Relaxed crystal structures

BaPb2Cl6 (P-6), relaxed in r2SCAN+rVV10:
{"group": "P-6", "cell": {"a": 7.848, "c": 4.411}, "sites": [["Pb", "1b", 0, 0, 0.5], ["Ba", "1c", "1/3", "2/3", 0], ["Pb", "1e", "2/3", "1/3", 0], ["Cl", "3j", 0.2584, 0.0119, 0], ["Cl", "3k", 0.594, 0.0065, 0.5]]}

BaPb2Cl6 (P3), relaxed in r2SCAN+rVV10:
{"group": "P3", "cell": {"a": 7.832, "c": 4.473}, "sites": [["Ba", "1a", 0, 0, 0], ["Pb", "1b", "1/3", "2/3", 0.0984], ["Pb", "1c", "2/3", "1/3", 0.4922], ["Cl", "3d", 0.0742, 0.3333, 0.4996], ["Cl", "3d", 0.4216, 0.3481, 0.9994]]}

SrPb2Cl6 (P3), relaxed in r2SCAN+rVV10:
{"group": "P3", "cell": {"a": 7.693, "c": 4.452}, "sites": [["Sr", "1a", 0, 0, 0], ["Pb", "1b", "1/3", "2/3", 0.1151], ["Pb", "1c", "2/3", "1/3", 0.4878], ["Cl", "3d", 0.0661, 0.3178, 0.4954], ["Cl", "3d", 0.4123, 0.3407, 0.9927]]}

BaPb2Cl6 (P31c), relaxed in r2SCAN+rVV10:
{"group": "P31c", "cell": {"a": 7.87, "c": 8.893}, "sites": [["Ba", "2b", "1/3", "2/3", 0.25], ["Pb", "2b", "1/3", "2/3", 0.7742], ["Pb", "2a", 0, 0, -0.0209], ["Cl", "6c", 0.2588, 0.013, 0.232], ["Cl", "6c", 0.5822, -0.0197, -0.0158]]}

BaPb2Cl6 (P-62c), relaxed in r2SCAN+rVV10:
{"group": "P-62c", "cell": {"a": 7.851, "c": 8.818}, "sites": [["Ba", "2c", "1/3", "2/3", 0.25], ["Pb", "2d", "2/3", "1/3", 0.25], ["Pb", "2a", 0, 0, 0], ["Cl", "6h", 0.2603, 0.0153, 0.25], ["Cl", "6g", 0.5915, 0, 0]]}

BaPb2Cl6 (P-3m1), relaxed in r2SCAN+rVV10:
{"group": "P-3m1", "cell": {"a": 5.014, "c": 12.168}, "sites": [["Ba", "1a", 0, 0, 0], ["Pb", "2d", "1/3", "2/3", 0.3399], ["Cl", "2c", 0, 0, 0.262], ["Cl", "2d", "1/3", "2/3", 0.0926], ["Cl", "2d", "1/3", "2/3", 0.5824]]}
